Relaxed crystal structures

Be2Si5N8 (P-42m), relaxed in r2SCAN:
{"group": "P-42m", "cell": {"a": 4.087, "c": 8.14}, "sites": [["Be", "1c", 0, 0, 0.5], ["Be", "1b", 0.5, 0.5, 0.5], ["Si", "1d", 0.5, 0.5, 0], ["Si", "4m", 0, 0.5, 0.2537], ["N", "4n", 0.2662, 0.2662, 0.1342], ["N", "4n", 0.2446, 0.2446, 0.6241]]}

Zn2Ge5N8 (P-42m), relaxed in r2SCAN:
{"group": "P-42m", "cell": {"a": 4.38, "c": 9.014}, "sites": [["Zn", "1c", 0, 0, 0.5], ["Zn", "1b", 0.5, 0.5, 0.5], ["Ge", "1d", 0.5, 0.5, 0], ["Ge", "4m", 0, 0.5, 0.2401], ["N", "4n", 0.262, 0.262, 0.1248], ["N", "4n", 0.2458, 0.2458, 0.6425]]}

Be2Si5N8 (Pmn21), relaxed in r2SCAN:
{"group": "Pmn2_1", "cell": {"a": 5.796, "b": 10.055, "c": 4.719}, "sites": [["Be", "2a", 0, 0.4176, 0.5], ["Be", "2a", 0.5, 0.4174, 0.4969], ["Si", "2a", 0, 0.086, -0.0022], ["Si", "4b", 0.2513, 0.1703, 0.4994], ["Si", "4b", 0.2497, 0.3376, -0.0003], ["N", "2a", 0, 0.1027, 0.3622], ["N", "2a", 0.5, 0.0814, 0.4124], ["N", "4b", 0.2303, 0.1767, 0.8648], ["N", "4b", 0.2552, 0.3337, 0.3723], ["N", "2a", 0, 0.4204, 0.882], ["N", "2a", 0.5, 0.4153, 0.8767]]}

Zn2Ge5N8 (Pmn21), relaxed in r2SCAN:
{"group": "Pmn2_1", "cell": {"a": 6.206, "b": 10.993, "c": 5.135}, "sites": [["Zn", "2a", 0, 0.4158, 0.501], ["Zn", "2a", 0.5, 0.4172, 0.5], ["Ge", "2a", 0, 0.0837, -0.0044], ["Ge", "4b", 0.2497, 0.1626, 0.4967], ["Ge", "4b", 0.2499, 0.3241, 0.002], ["N", "2a", 0, 0.0956, 0.3565], ["N", "2a", 0.5, 0.0783, 0.4041], ["N", "4b", 0.2318, 0.1692, 0.8577], ["N", "4b", 0.2542, 0.3191, 0.3626], ["N", "2a", 0, 0.4086, 0.8971], ["N", "2a", 0.5, 0.4041, 0.8927]]}

Be2Si5N8 (P21/m), relaxed in r2SCAN:
{"group": "P2_1/m", "cell": {"a": 10.022, "b": 5.799, "c": 4.739, "beta": 90.64}, "sites": [["Be", "2e", 0.4147, 0.25, 0.6633], ["Be", "2e", 0.4138, 0.75, 0.6698], ["Si", "2e", 0.0836, 0.25, 0.161], ["Si", "4f", 0.1685, 0.5007, 0.6595], ["Si", "4f", 0.3368, 0.4996, 0.1637], ["N", "2e", 0.1006, 0.25, 0.7984], ["N", "2e", 0.0818, 0.75, 0.7458], ["N", "4f", 0.1749, 0.4803, 0.2955], ["N", "4f", 0.333, 0.5043, 0.7923], ["N", "2e", 0.4173, 0.25, 0.284], ["N", "2e", 0.4111, 0.75, 0.2916]]}

Be2Ge5N8 (P21/m), relaxed in r2SCAN:
{"group": "P2_1/m", "cell": {"a": 10.443, "b": 6.064, "c": 4.965, "beta": 90.63}, "sites": [["Be", "2e", 0.4173, 0.25, 0.6535], ["Be", "2e", 0.4159, 0.75, 0.6601], ["Ge", "2e", 0.0822, 0.25, 0.1517], ["Ge", "4f", 0.172, 0.5013, 0.6495], ["Ge", "4f", 0.342, 0.4995, 0.1543], ["N", "2e", 0.0981, 0.25, 0.7843], ["N", "2e", 0.0853, 0.75, 0.7501], ["N", "4f", 0.1749, 0.4876, 0.2799], ["N", "4f", 0.3429, 0.5032, 0.7753], ["N", "2e", 0.4221, 0.25, 0.2929], ["N", "2e", 0.4167, 0.75, 0.298]]}

Be2Ge5N8 (P21/m), relaxed in PBEsol:
{"group": "P2_1/m", "cell": {"a": 10.444, "b": 6.066, "c": 4.965, "beta": 90.71}, "sites": [["Be", "2e", 0.4169, 0.25, 0.6526], ["Be", "2e", 0.4156, 0.75, 0.6586], ["Ge", "2e", 0.082, 0.25, 0.1497], ["Ge", "4f", 0.1722, 0.5012, 0.6474], ["Ge", "4f", 0.3422, 0.4994, 0.1526], ["N", "2e", 0.0967, 0.25, 0.7807], ["N", "2e", 0.0858, 0.75, 0.7511], ["N", "4f", 0.1743, 0.4896, 0.2763], ["N", "4f", 0.3437, 0.5029, 0.7726], ["N", "2e", 0.4225, 0.25, 0.2931], ["N", "2e", 0.4171, 0.75, 0.2979]]}

Be2Ge5N8 (Pmn21), relaxed in r2SCAN:
{"group": "Pmn2_1", "cell": {"a": 6.058, "b": 10.504, "c": 4.932}, "sites": [["Be", "2a", 0, 0.4205, 0.5], ["Be", "2a", 0.5, 0.42, 0.4958], ["Ge", "2a", 0, 0.0854, -0.0004], ["Ge", "4b", 0.2525, 0.1739, 0.5014], ["Ge", "4b", 0.2495, 0.3435, 0.0006], ["N", "2a", 0, 0.1003, 0.3695], ["N", "2a", 0.5, 0.0832, 0.3991], ["N", "4b", 0.2375, 0.1778, 0.873], ["N", "4b", 0.2543, 0.3431, 0.3822], ["N", "2a", 0, 0.4279, 0.8665], ["N", "2a", 0.5, 0.4237, 0.8635]]}

Mg2Ge5N8 (P21/m), relaxed in r2SCAN:
{"group": "P2_1/m", "cell": {"a": 11.165, "b": 6.251, "c": 5.103, "beta": 92.34}, "sites": [["Mg", "2e", 0.4119, 0.25, 0.6983], ["Mg", "2e", 0.4116, 0.75, 0.7007], ["Ge", "2e", 0.08, 0.25, 0.1637], ["Ge", "4f", 0.1573, 0.4992, 0.6684], ["Ge", "4f", 0.3181, 0.4996, 0.1757], ["N", "2e", 0.0901, 0.25, 0.8024], ["N", "2e", 0.0766, 0.75, 0.7466], ["N", "4f", 0.1654, 0.4806, 0.3066], ["N", "4f", 0.3116, 0.5031, 0.8136], ["N", "2e", 0.4046, 0.25, 0.2773], ["N", "2e", 0.3981, 0.75, 0.2876]]}

Zn2Ge5N8 (P21/m), relaxed in r2SCAN:
{"group": "P2_1/m", "cell": {"a": 10.999, "b": 6.221, "c": 5.135, "beta": 92.29}, "sites": [["Zn", "2e", 0.4123, 0.25, 0.69], ["Zn", "2e", 0.4135, 0.75, 0.6959], ["Ge", "2e", 0.0812, 0.25, 0.1642], ["Ge", "4f", 0.1597, 0.499, 0.6672], ["Ge", "4f", 0.3226, 0.4999, 0.1764], ["N", "2e", 0.0926, 0.25, 0.8046], ["N", "2e", 0.078, 0.75, 0.7475], ["N", "4f", 0.1672, 0.4817, 0.3073], ["N", "4f", 0.3165, 0.5031, 0.815], ["N", "2e", 0.4059, 0.25, 0.2845], ["N", "2e", 0.4007, 0.75, 0.292]]}

Zn2Ge5N8 (Cmc21), relaxed in r2SCAN:
{"group": "Cmc2_1", "cell": {"a": 6.207, "b": 21.988, "c": 5.134}, "sites": [["Zn", "4a", 0, 0.4569, 0.501], ["Zn", "4a", 0.5, 0.4598, 0.4951], ["Ge", "4a", 0, 0.2919, -0.0067], ["Ge", "8b", 0.2503, 0.3314, 0.4944], ["Ge", "8b", 0.2492, 0.4122, -0.0002], ["N", "4a", 0, 0.2982, 0.3541], ["N", "4a", 0.5, 0.289, 0.4023], ["N", "8b", 0.2315, 0.3348, 0.8554], ["N", "8b", 0.2558, 0.4096, 0.3604], ["N", "4a", 0, 0.455, 0.8973], ["N", "4a", 0.5, 0.4514, 0.8878]]}

Be2Ge5N8 (C2/m), relaxed in r2SCAN:
{"group": "C2/m", "cell": {"a": 20.893, "b": 6.065, "c": 4.965, "beta": 90.6}, "sites": [["Be", "4i", 0.4579, 0, 0.6552], ["Be", "4i", 0.4587, 0.5, 0.6583], ["Ge", "4i", 0.2913, 0, 0.1522], ["Ge", "8j", 0.3361, 0.2519, 0.6498], ["Ge", "8j", 0.4211, 0.2495, 0.1543], ["N", "4i", 0.2995, 0, 0.7848], ["N", "4i", 0.2924, 0.5, 0.7498], ["N", "8j", 0.3376, 0.2375, 0.2802], ["N", "8j", 0.4215, 0.2547, 0.7753], ["N", "4i", 0.4613, 0, 0.2922], ["N", "4i", 0.4582, 0.5, 0.2986]]}

Be2Ge5N8 (Pnma), relaxed in r2SCAN:
{"group": "Pnma", "cell": {"a": 4.926, "b": 6.067, "c": 20.904}, "sites": [["Be", "4c", 0.6451, 0.25, 0.2097], ["Be", "4c", 0.6505, 0.75, 0.2102], ["Ge", "4c", 0.1492, 0.25, 0.0415], ["Ge", "8d", 0.6456, 0.5023, 0.086], ["Ge", "8d", 0.1453, 0.4994, 0.1715], ["N", "4c", 0.7794, 0.25, 0.0491], ["N", "4c", 0.7468, 0.75, 0.0421], ["N", "8d", 0.2739, 0.4874, 0.0881], ["N", "8d", 0.7634, 0.5048, 0.1713], ["N", "4c", 0.2783, 0.25, 0.2141], ["N", "4c", 0.2834, 0.75, 0.2113]]}
